Relaxed structures: P3121 Te(10-10) on Ia-3 Y2O3(110)

6 cells of Te(10-10) on 2 of Y2O3(110), with [2-42-3] along [001]; the film is strained by +2.7% and −3.2% in the plane and −0.6% along its normal. The learned potential PET-MAD placed the film on the substrate, for up to three pairs of terminations. DFT then relaxed up to 6 Å on each side of the interface, with the rest of the substrate held and the rest of the film rigid, and the same atoms of each slab alone.

The strained slab of P3121 Te(10-10) alone (Te108), relaxed in r2SCAN+rVV10:
108
Lattice="6.1113 8.6428 0 -12.2227 8.6428 0 0 0 34.56" pbc="T T F"
Te -1.546 5.124 6.676
Te -7.657 9.446 6.677
Te -1.546 9.446 6.677
Te 4.566 9.446 6.677
Te -7.658 13.768 6.676
Te -1.546 13.767 6.676
Te 0.508 2.501 7.604
Te -5.605 6.822 7.604
Te 0.506 6.821 7.604
Te -5.604 11.143 7.604
Te 0.508 11.143 7.604
Te -5.604 15.464 7.604
Te -3.555 5.076 8.64
Te 2.556 5.076 8.64
Te -9.666 9.397 8.64
Te -3.555 9.397 8.64
Te 2.556 9.396 8.64
Te -3.555 13.719 8.64
Te -1.442 2.897 10.513
Te -7.553 7.218 10.513
Te -1.442 7.218 10.513
Te 4.67 7.218 10.513
Te -7.553 11.54 10.513
Te -1.442 11.54 10.513
Te -5.486 4.618 11.513
Te 0.625 4.618 11.513
Te -11.598 8.939 11.513
Te -5.486 8.939 11.513
Te 0.625 8.939 11.513
Te -5.486 13.26 11.513
Te -3.457 2.892 12.527
Te -9.569 7.214 12.527
Te -3.457 7.214 12.527
Te 2.654 7.214 12.527
Te -9.569 11.535 12.527
Te -3.457 11.535 12.527
Te -1.42 5.053 14.345
Te -7.532 9.375 14.345
Te -1.42 9.375 14.345
Te 4.691 9.375 14.345
Te -7.532 13.696 14.345
Te -1.42 13.696 14.345
Te 0.625 2.457 15.358
Te -5.486 6.778 15.358
Te 0.625 6.778 15.358
Te -5.486 11.1 15.358
Te 0.625 11.1 15.358
Te -5.486 15.421 15.358
Te -3.457 5.053 16.371
Te 2.654 5.053 16.371
Te -9.569 9.374 16.371
Te -3.457 9.374 16.371
Te 2.654 9.374 16.371
Te -3.457 13.696 16.371
Te -1.42 2.893 18.19
Te -7.532 7.214 18.19
Te -1.42 7.214 18.19
Te 4.691 7.214 18.19
Te -7.532 11.536 18.19
Te -1.42 11.536 18.19
Te -5.486 4.618 19.202
Te 0.625 4.618 19.202
Te -11.598 8.939 19.202
Te -5.486 8.939 19.202
Te 0.625 8.939 19.202
Te -5.486 13.26 19.202
Te -3.457 2.892 20.216
Te -9.569 7.214 20.216
Te -3.457 7.214 20.216
Te 2.654 7.214 20.216
Te -9.569 11.535 20.216
Te -3.457 11.535 20.216
Te -1.42 5.053 22.035
Te -7.532 9.375 22.035
Te -1.42 9.375 22.035
Te 4.691 9.375 22.035
Te -7.532 13.696 22.035
Te -1.42 13.696 22.035
Te 0.625 2.457 23.047
Te -5.486 6.778 23.047
Te 0.625 6.778 23.047
Te -5.486 11.1 23.047
Te 0.625 11.1 23.047
Te -5.486 15.421 23.047
Te -3.421 5.065 24.046
Te 2.69 5.065 24.046
Te -9.533 9.386 24.046
Te -3.421 9.386 24.046
Te 2.69 9.386 24.046
Te -3.421 13.708 24.046
Te -1.279 2.917 25.946
Te -7.39 7.238 25.946
Te -1.279 7.238 25.946
Te 4.832 7.238 25.946
Te -7.39 11.56 25.946
Te -1.279 11.56 25.946
Te -5.349 4.642 27.038
Te 0.763 4.642 27.038
Te -11.46 8.963 27.038
Te -5.349 8.963 27.038
Te 0.762 8.963 27.038
Te -5.349 13.285 27.038
Te -3.295 2.96 27.931
Te -9.407 7.282 27.931
Te -3.295 7.282 27.931
Te 2.816 7.282 27.931
Te -9.407 11.603 27.931
Te -3.295 11.603 27.931

The interface (O120Te108Y80), relaxed in r2SCAN+rVV10:
308
Lattice="6.1113 8.6428 0 -12.2227 8.6428 0 0 0 56" pbc="T T F"
O -5.24 5.138 7.649
Y 1.737 5.123 7.609
O -3.744 8.007 7.575
O 5.423 8.007 7.575
O -7.068 9.467 7.562
O 2.099 9.467 7.562
O -8.296 13.781 7.649
Y -1.319 13.765 7.609
O -0.431 5.522 7.771
Y -1.753 7.263 7.823
Y -7.842 11.571 7.809
Y 1.325 11.571 7.809
O -3.487 14.165 7.771
Y -4.809 15.906 7.823
O 2.05 3.072 7.895
O -1.006 11.714 7.895
O -2.675 3.271 7.957
Y -4.915 9.826 7.982
Y 4.252 9.826 7.982
O -5.731 11.913 7.957
Y -4.772 6.605 9.187
Y 4.395 6.605 9.187
O -9.924 8.548 9.187
O -0.757 8.548 9.187
O -7.128 6.404 9.318
O 2.039 6.404 9.318
Y -1.496 4.283 9.438
Y -4.552 12.926 9.438
O -0.489 2.272 9.472
Y -7.665 8.625 9.505
Y 1.502 8.625 9.505
O -3.545 10.914 9.472
O -2.563 6.33 9.593
O -5.618 14.972 9.593
O -5.429 8.737 9.841
O 3.738 8.737 9.841
Y -10.536 10.656 9.79
Y -1.369 10.656 9.79
O -8.204 10.816 9.833
O 0.963 10.816 9.833
O -5.1 5.609 11.23
Y -1.328 7.403 11.204
O -8.156 14.252 11.23
Y -4.384 16.046 11.204
O -2.573 3.25 11.251
O -0.473 5.261 11.335
O -5.628 11.893 11.251
O -3.529 13.904 11.335
Y -1.347 1.367 11.415
Y -7.439 5.679 11.434
Y 1.728 5.679 11.434
Y -4.403 10.01 11.415
O 2.052 3.471 11.501
O -1.004 12.114 11.501
O -8.332 7.836 11.576
O 0.835 7.836 11.576
O -11.372 9.431 11.59
O -2.205 9.431 11.59
Y -4.769 3.394 11.655
Y -7.825 12.037 11.655
Y -1.726 4.462 13.04
O -2.329 6.713 13.046
O -5.25 8.638 12.964
O 3.917 8.638 12.964
Y -4.782 13.105 13.04
O -5.385 15.356 13.046
O -8.44 10.482 13.202
O 0.727 10.482 13.202
Y 1.528 2.161 13.283
Y -4.583 6.482 13.283
Y 4.583 6.482 13.283
Y -1.528 10.803 13.283
O -0.727 2.482 13.365
O -3.782 11.125 13.365
O -6.838 6.251 13.521
O 2.329 6.251 13.521
Y -7.441 8.502 13.527
Y 1.726 8.502 13.527
O -3.917 4.326 13.603
O -6.973 12.969 13.603
Y -1.329 0.94 14.911
Y -4.385 9.583 14.911
O 2.194 3.515 14.991
O -0.862 5.123 14.999
O -0.862 12.158 14.991
O -3.917 13.766 14.999
O -11.228 9.496 15.072
O -2.061 9.496 15.072
Y -1.726 7.282 15.155
O -8.694 7.704 15.237
O 0.473 7.704 15.237
Y -7.838 11.603 15.155
Y 1.329 11.603 15.155
Y -4.782 15.924 15.155
O -4.05 7.377 15.31
O 5.117 7.377 15.31
O -6.584 9.722 15.319
O 2.583 9.722 15.319
Y -7.838 5.542 15.398
Y 1.329 5.542 15.398
O -3.782 4.231 16.707
O -6.838 12.874 16.707
O -0.994 2.119 16.788
Y 1.329 2.301 16.783
O -4.05 10.761 16.788
Y -1.726 10.944 16.783
O -6.584 6.624 16.944
O 2.583 6.624 16.944
Y -1.528 4.321 17.026
Y -7.639 8.643 17.026
Y 1.528 8.643 17.026
Y -4.583 12.964 17.026
O -8.694 10.661 17.107
O 0.473 10.661 17.107
O 0.727 4.412 17.345
Y -4.385 6.342 17.269
O -2.061 6.524 17.264
O -2.329 13.055 17.345
Y -7.441 14.984 17.269
O -5.117 15.167 17.264
Y -4.385 3.101 18.654
O -8.694 7.563 18.733
O 0.473 7.563 18.733
O -11.228 9.908 18.742
O -2.061 9.908 18.742
Y -7.441 11.743 18.654
O -6.584 9.582 18.814
O 2.583 9.582 18.814
Y -1.329 1.361 18.897
Y -7.441 5.683 18.897
Y 1.726 5.683 18.897
Y -4.385 10.004 18.897
O -4.05 7.79 18.98
O 5.117 7.79 18.98
O -2.194 3.52 19.052
O -5.25 5.128 19.061
Y -10.893 7.703 19.14
Y -1.726 7.703 19.14
O -5.25 12.163 19.052
O -8.306 13.77 19.061
O 0.856 4.324 20.443
Y -7.85 8.791 20.528
Y 1.324 8.785 20.527
O -8.447 11.044 20.527
O 0.732 11.028 20.524
O -2.209 12.968 20.453
O -2.325 6.159 20.698
O -5.381 14.797 20.709
Y -7.631 15.124 20.75
Y -4.576 6.492 20.765
O 2.337 6.811 20.825
Y -10.686 10.794 20.763
Y -1.531 10.784 20.759
O -6.841 6.809 20.85
O -0.725 1.933 20.997
Y -1.308 4.196 20.966
O -3.787 10.562 21.004
Y -4.388 12.806 21.01
O -10.043 8.639 21.075
O -0.869 8.628 21.082
Y -7.432 5.255 22.372
Y 1.754 5.304 22.407
O -3.897 7.817 22.509
O 5.214 7.846 22.505
O -6.983 9.469 22.478
O 2.22 9.451 22.489
O -8.183 13.822 22.518
O -5.145 5.213 22.551
O -2.538 3.384 22.714
Y -1.724 7.276 22.718
Y -7.832 11.623 22.652
Y 1.342 11.633 22.655
O -0.958 11.729 22.728
Y -4.794 15.904 22.733
O 2.035 3.056 22.799
O -0.464 5.373 22.832
O -5.62 12.017 22.766
Y -1.697 1.247 22.876
O -3.506 14.02 22.851
Y -4.727 9.869 22.993
O 2.118 6.596 24.12
O -9.883 8.654 24.078
O -0.735 8.658 24.086
Y 4.372 6.643 24.184
Y -4.752 6.691 24.228
O -7.126 6.417 24.335
O -3.405 11.057 24.303
O -0.419 2.317 24.436
Y -1.491 4.301 24.367
Y -7.608 8.714 24.441
Y 1.458 8.677 24.441
Y -4.561 12.955 24.427
O -5.777 14.727 24.406
O -2.714 6.068 24.486
Y -10.43 10.6 24.645
Y -1.262 10.666 24.603
O -5.456 8.663 24.703
O -8.254 10.865 24.669
O 0.945 10.85 24.653
O 3.74 8.828 24.821
Te -7.698 5.549 26.287
Te 4.509 9.602 26.563
Te -1.54 5.8 27.183
Te -7.972 14.102 27.191
Te -7.708 10.068 27.381
Te -1.818 10.012 27.622
Te -3.55 3.843 27.735
Te -3.808 12.715 27.739
Te 2.461 8.157 27.936
Te -9.896 8.357 27.968
Te 2.119 3.63 28.197
Te -3.874 8.025 28.172
Te -5.719 5.493 28.566
Te -5.796 14.362 28.873
Te 0.28 1.376 29.098
Te 0.528 9.942 29.121
Te 0.328 5.563 29.248
Te -5.73 9.821 29.34
Te -1.628 3.393 30.963
Te -7.731 7.687 30.96
Te -1.639 7.731 31
Te 4.499 7.754 30.996
Te -7.75 12.04 31.015
Te -1.63 12.06 31.026
Te -3.682 5.986 31.981
Te 2.43 5.986 31.981
Te -9.793 10.307 31.981
Te -3.682 10.307 31.981
Te 2.43 10.307 31.981
Te -3.682 14.628 31.981
Te 0.401 3.39 32.995
Te -5.71 7.711 32.995
Te 0.401 7.711 32.995
Te -5.71 12.032 32.995
Te 0.401 12.032 32.995
Te -5.71 16.354 32.995
Te -1.636 1.228 34.813
Te -7.748 5.55 34.813
Te -1.636 5.55 34.813
Te -7.748 9.871 34.813
Te -1.636 9.871 34.813
Te -7.748 14.193 34.813
Te -3.682 3.825 35.826
Te 2.43 3.825 35.826
Te -9.793 8.146 35.826
Te -3.682 8.146 35.826
Te 2.43 8.146 35.826
Te -3.682 12.468 35.826
Te 0.401 1.229 36.839
Te -5.71 5.55 36.839
Te 0.401 5.55 36.839
Te -5.71 9.872 36.839
Te 0.401 9.872 36.839
Te -5.71 14.193 36.839
Te -1.636 3.389 38.658
Te -7.748 7.711 38.658
Te -1.636 7.71 38.658
Te 4.475 7.71 38.658
Te -7.748 12.032 38.658
Te -1.636 12.032 38.658
Te -3.682 5.986 39.67
Te 2.43 5.986 39.67
Te -9.793 10.307 39.67
Te -3.682 10.307 39.67
Te 2.43 10.307 39.67
Te -3.682 14.628 39.67
Te 0.401 3.39 40.684
Te -5.71 7.711 40.684
Te 0.401 7.711 40.684
Te -5.71 12.032 40.684
Te 0.401 12.032 40.684
Te -5.71 16.354 40.684
Te -1.636 1.228 42.503
Te -7.748 5.55 42.503
Te -1.636 5.55 42.503
Te -7.748 9.871 42.503
Te -1.636 9.871 42.503
Te -7.748 14.193 42.503
Te -3.682 3.825 43.515
Te 2.43 3.825 43.515
Te -9.793 8.146 43.515
Te -3.682 8.146 43.515
Te 2.43 8.146 43.515
Te -3.682 12.468 43.515
Te 0.365 1.217 44.514
Te -5.747 5.538 44.514
Te 0.365 5.538 44.514
Te -5.747 9.86 44.514
Te 0.365 9.86 44.514
Te -5.747 14.181 44.514
Te -1.778 3.365 46.415
Te -7.889 7.686 46.415
Te -1.778 7.686 46.415
Te 4.334 7.686 46.415
Te -7.889 12.008 46.415
Te -1.778 12.008 46.415
Te -3.819 5.961 47.507
Te 2.292 5.961 47.507
Te -9.93 10.283 47.507
Te -3.819 10.283 47.507
Te 2.292 10.283 47.507
Te -3.819 14.604 47.507
Te 0.239 3.321 48.399
Te -5.873 7.643 48.399
Te 0.239 7.643 48.399
Te -5.873 11.964 48.399
Te 0.239 11.964 48.399
Te -5.873 16.286 48.399
